Relaxed structures: Pnma Ca2GeO4(100) on P42/mnm TiO2(101)

2 cells of Ca2GeO4(100) on 3 of TiO2(101), with [001] along [10-1]; the film is strained by +4.2% and +1.7% in the plane and −2.8% along its normal. The learned potential PET-MAD placed the film on the substrate, for up to three pairs of terminations. DFT then relaxed up to 6 Å on each side of the interface, with the rest of the substrate held and the rest of the film rigid, and the same atoms of each slab alone.

The interface (32 Ca, 16 Ge, 160 O and 48 Ti atoms), relaxed in r2SCAN+rVV10:
256
Lattice="0 5.4581 0 -13.7624 0 0 0 0 56" pbc="T T F"
O -12.801 1.795 7.522
O -8.214 1.795 7.522
O -3.626 1.795 7.522
O -12.432 4.523 7.523
O -7.845 4.523 7.523
O -3.257 4.523 7.523
Ti -13.534 0.342 8.327
Ti -8.947 0.342 8.327
Ti -4.359 0.342 8.327
Ti -11.697 3.07 8.327
Ti -7.109 3.07 8.327
Ti -2.522 3.07 8.327
O -10.566 1.435 8.967
O -5.978 1.435 8.967
O -1.391 1.435 8.967
O -10.079 4.165 8.968
O -5.492 4.165 8.968
O -0.904 4.165 8.968
O -12.839 0.213 10
O -8.252 0.213 10
O -3.664 0.213 10
O -12.393 2.943 10
O -7.805 2.943 10
O -3.218 2.943 10
Ti -11.362 1.361 10.68
Ti -6.774 1.361 10.68
Ti -2.187 1.361 10.68
Ti -9.282 4.089 10.678
Ti -4.694 4.089 10.678
Ti -0.107 4.089 10.678
O -10.088 2.569 11.469
O -5.501 2.569 11.469
O -0.913 2.569 11.469
O -10.556 5.298 11.469
O -5.969 5.298 11.469
O -1.381 5.298 11.469
O -12.358 1.347 12.437
O -7.771 1.347 12.437
O -3.183 1.347 12.437
O -12.872 4.076 12.439
O -8.284 4.076 12.439
O -3.697 4.076 12.439
Ti -9.175 2.554 13.206
Ti -4.588 2.554 13.206
Ti 0 2.554 13.206
Ti -11.469 5.283 13.206
Ti -6.881 5.283 13.206
Ti -2.294 5.283 13.206
O -10.073 0.998 13.962
O -5.485 0.998 13.962
O -0.898 0.998 13.962
O -10.571 3.727 13.962
O -5.983 3.727 13.962
O -1.396 3.727 13.962
O -12.864 2.507 14.935
O -8.277 2.507 14.935
O -3.689 2.507 14.935
O -12.367 5.237 14.935
O -7.779 5.237 14.935
O -3.192 5.237 14.935
Ti -9.175 0.952 15.691
Ti -4.588 0.952 15.691
Ti 0 0.952 15.691
Ti -11.469 3.681 15.691
Ti -6.881 3.681 15.691
Ti -2.294 3.681 15.691
O -10.571 2.125 16.448
O -5.983 2.125 16.448
O -1.396 2.125 16.448
O -10.073 4.854 16.448
O -5.485 4.854 16.448
O -0.898 4.854 16.448
O -12.864 0.905 17.421
O -8.277 0.905 17.421
O -3.689 0.905 17.421
O -12.367 3.634 17.421
O -7.779 3.634 17.421
O -3.192 3.634 17.421
Ti -11.469 2.078 18.177
Ti -6.881 2.078 18.177
Ti -2.294 2.078 18.177
Ti -9.175 4.807 18.177
Ti -4.588 4.807 18.177
Ti 0 4.807 18.177
O -10.571 0.522 18.933
O -5.983 0.522 18.933
O -1.396 0.522 18.933
O -10.073 3.251 18.933
O -5.485 3.251 18.933
O -0.898 3.251 18.933
O -12.367 2.032 19.906
O -7.779 2.032 19.906
O -3.192 2.032 19.906
O -12.864 4.761 19.906
O -8.277 4.761 19.906
O -3.689 4.761 19.906
Ti -11.469 0.476 20.663
Ti -6.881 0.476 20.663
Ti -2.294 0.476 20.663
Ti -9.175 3.205 20.663
Ti -4.588 3.205 20.663
Ti 0 3.205 20.663
O -5.418 1.626 21.408
O -10.072 1.679 21.44
O -0.894 1.679 21.433
O -10.588 4.396 21.408
O -5.986 4.378 21.417
O -1.383 4.39 21.451
O -3.164 0.409 22.407
O -12.38 0.461 22.407
O -7.758 0.47 22.377
O -12.86 3.201 22.415
O -8.276 3.196 22.375
O -3.646 3.157 22.388
Ti -4.419 1.577 23.092
Ti -6.985 4.427 23.133
Ti -13.69 1.704 23.222
Ti -9.235 1.772 23.175
Ti -2.266 4.241 23.222
Ti -11.582 4.374 23.223
O -5.919 2.749 23.71
O -10.058 0.066 23.754
O -5.484 0.04 23.855
O -0.911 0.092 23.908
O -10.535 2.841 23.937
O -1.407 2.772 23.943
O -8.225 1.518 24.853
O -3.679 1.55 24.949
O -12.81 1.686 24.893
O -7.74 4.232 24.878
O -3.211 4.284 24.938
O -12.296 4.44 24.957
Ti -6.606 2.439 25.31
Ti -9.347 5.362 25.395
Ti -0.137 0.009 25.537
Ti -4.804 5.28 25.534
Ti -2.387 2.629 25.819
Ti -11.301 2.677 25.864
O -10.419 1.188 26.235
O -5.632 3.829 26.241
O -5.961 1.067 26.329
O -0.946 4.066 26.278
O -9.938 3.956 26.366
O -1.135 1.367 26.474
O -11.996 2.826 27.735
O -2.978 2.792 27.652
Ca -7.504 3.845 27.8
Ca -0.478 3.002 28.096
O -9.135 2.606 28.596
O -5.83 2.719 28.671
Ge -10.694 3.288 28.927
Ge -4.223 3.32 28.856
O -4.095 5.039 29.091
O -10.797 4.967 29.35
O -0.527 4.823 29.415
O -7.476 5.001 29.609
Ca -2.365 0.733 29.854
Ca -12.508 0.714 30.042
Ca -9.184 0.96 30.143
Ca -5.72 0.96 30.052
O -3.768 2.426 30.345
O -11.09 2.381 30.427
O -0.565 2.257 30.628
Ge -0.581 3.991 31.012
O -7.443 2.278 31.141
Ge -7.431 4.026 31.122
O -12.971 4.732 31.846
O -1.978 4.767 31.76
O -8.833 4.761 31.927
O -6.003 4.778 31.861
Ca -4.015 3.63 32.332
Ca -10.862 3.651 32.348
Ca -7.451 0.923 33.044
Ca -0.57 0.923 33.044
O -12.291 2.047 33.635
O -9.489 2.025 33.631
O -5.41 2.047 33.635
O -2.607 2.025 33.631
Ge -10.891 1.254 34.402
Ge -4.009 1.254 34.402
O -10.872 4.952 34.484
O -3.991 4.952 34.484
O -7.444 5.125 34.938
O -0.562 5.125 34.938
Ca -12.61 3.598 35.469
Ca -9.17 3.595 35.468
Ca -5.728 3.598 35.469
Ca -2.288 3.595 35.468
O -10.897 2.067 35.997
O -4.016 2.067 35.997
Ge -7.448 0.48 36.533
Ge -0.567 0.48 36.533
O -7.468 2.241 36.452
O -0.586 2.241 36.452
O -12.927 5.146 37.297
O -6.046 5.146 37.297
O -8.849 5.167 37.306
O -1.968 5.167 37.306
Ca -10.885 0.814 37.891
Ca -4.004 0.814 37.891
Ca -7.445 3.542 38.562
Ca -0.563 3.542 38.562
O -12.289 2.438 39.145
O -5.407 2.438 39.145
O -9.487 2.418 39.152
O -2.606 2.418 39.152
Ge -10.889 3.21 39.917
Ge -4.007 3.21 39.917
O -10.909 4.971 39.999
O -4.027 4.971 39.999
O -7.456 4.797 40.454
O -0.575 4.797 40.454
Ca -12.608 0.868 40.984
Ca -9.167 0.87 40.982
Ca -5.727 0.868 40.984
Ca -2.286 0.87 40.982
O -10.883 2.398 41.513
O -4.001 2.398 41.513
O -7.43 2.224 41.966
O -0.549 2.224 41.966
Ge -7.452 3.985 42.049
Ge -0.571 3.985 42.049
O -12.931 4.755 42.82
O -8.852 4.778 42.815
O -6.05 4.755 42.82
O -1.97 4.778 42.815
Ca -10.894 3.652 43.407
Ca -4.013 3.652 43.407
Ca -7.444 0.901 44.097
Ca -0.563 0.901 44.097
O -12.276 2.007 44.606
O -9.492 2.009 44.606
O -5.395 2.007 44.606
O -2.611 2.009 44.606
Ge -10.884 1.231 45.359
Ge -4.003 1.231 45.359
O -10.886 4.943 45.557
O -4.005 4.943 45.557
O -7.444 4.968 45.898
O -0.563 4.968 45.898
Ca -12.661 3.507 46.46
Ca -9.107 3.506 46.458
Ca -5.779 3.507 46.46
Ca -2.226 3.506 46.458
O -10.884 2.07 46.976
O -4.003 2.07 46.976
O -7.442 2.082 47.181
O -0.561 2.082 47.181
Ge -7.444 0.367 47.478
Ge -0.563 0.367 47.478
O -12.854 5.17 48.201
O -8.915 5.17 48.202
O -5.973 5.17 48.201
O -2.034 5.17 48.202
Ca -10.884 0.547 48.504
Ca -4.003 0.547 48.504

The strained slab of Pnma Ca2GeO4(100) alone (32 Ca, 16 Ge and 64 O atoms), relaxed in r2SCAN+rVV10:
112
Lattice="0 5.4581 0 -13.7624 0 0 0 0 33.6" pbc="T T F"
Ca -7.438 3.293 6.542
Ca -0.557 3.293 6.543
O -12.347 2.46 6.818
O -9.41 2.459 6.818
O -5.466 2.46 6.818
O -2.529 2.459 6.818
Ge -10.879 3.115 7.55
Ge -3.998 3.115 7.55
O -10.878 4.833 7.839
O -3.997 4.833 7.839
O -7.438 4.831 8.043
O -0.556 4.831 8.043
Ca -12.54 0.798 8.565
Ca -9.217 0.797 8.564
Ca -5.659 0.798 8.565
Ca -2.336 0.797 8.564
O -10.878 2.258 9.129
O -3.997 2.258 9.129
O -7.438 2.238 9.447
O -0.557 2.239 9.447
Ge -7.437 3.985 9.656
Ge -0.556 3.985 9.656
O -12.927 4.757 10.415
O -8.83 4.754 10.414
O -6.046 4.757 10.415
O -1.948 4.754 10.414
Ca -10.879 3.65 10.931
Ca -3.998 3.65 10.931
Ca -7.445 0.943 11.617
Ca -0.564 0.943 11.617
O -9.482 2.045 12.203
O -2.601 2.045 12.203
O -12.285 2.067 12.208
O -5.403 2.067 12.208
Ge -10.884 1.275 12.975
Ge -4.003 1.275 12.975
O -10.866 4.972 13.057
O -3.985 4.972 13.057
O -7.437 5.145 13.511
O -0.556 5.145 13.511
Ca -12.603 3.618 14.042
Ca -9.163 3.615 14.041
Ca -5.722 3.618 14.042
Ca -2.282 3.615 14.041
O -10.891 2.088 14.569
O -4.01 2.088 14.569
O -7.461 2.261 15.025
O -0.58 2.261 15.025
Ge -7.442 0.5 15.106
Ge -0.561 0.5 15.106
O -12.921 5.166 15.87
O -8.843 5.188 15.879
O -6.04 5.166 15.87
O -1.962 5.188 15.879
Ca -10.879 0.834 16.464
Ca -3.998 0.834 16.464
Ca -7.438 3.563 17.134
Ca -0.557 3.563 17.134
O -9.481 2.439 17.725
O -2.599 2.439 17.725
O -12.283 2.459 17.718
O -5.401 2.459 17.718
Ge -10.882 3.231 18.49
Ge -4.001 3.231 18.49
O -10.902 4.992 18.571
O -4.021 4.992 18.571
O -7.45 4.818 19.027
O -0.568 4.818 19.027
Ca -12.602 0.889 19.557
Ca -9.161 0.89 19.555
Ca -5.721 0.889 19.557
Ca -2.28 0.89 19.555
O -10.876 2.418 20.085
O -3.995 2.418 20.085
O -7.424 2.244 20.539
O -0.543 2.244 20.539
Ge -7.446 4.005 20.622
Ge -0.565 4.005 20.622
O -12.925 4.775 21.393
O -8.845 4.799 21.388
O -6.044 4.775 21.393
O -1.964 4.799 21.388
Ca -10.888 3.673 21.98
Ca -4.007 3.673 21.98
Ca -7.438 0.922 22.67
Ca -0.556 0.922 22.67
O -12.27 2.028 23.178
O -9.486 2.029 23.179
O -5.388 2.028 23.178
O -2.604 2.029 23.179
Ge -10.878 1.252 23.932
Ge -3.996 1.252 23.932
O -10.88 4.963 24.13
O -3.999 4.963 24.13
O -7.438 4.989 24.471
O -0.557 4.989 24.471
Ca -12.655 3.528 25.033
Ca -9.101 3.527 25.03
Ca -5.773 3.528 25.033
Ca -2.22 3.527 25.03
O -10.878 2.09 25.549
O -3.997 2.09 25.549
O -7.436 2.103 25.754
O -0.555 2.103 25.754
Ge -7.438 0.388 26.051
Ge -0.557 0.388 26.051
O -12.848 5.191 26.773
O -8.909 5.191 26.774
O -5.966 5.191 26.773
O -2.027 5.191 26.774
Ca -10.878 0.568 27.077
Ca -3.997 0.568 27.077
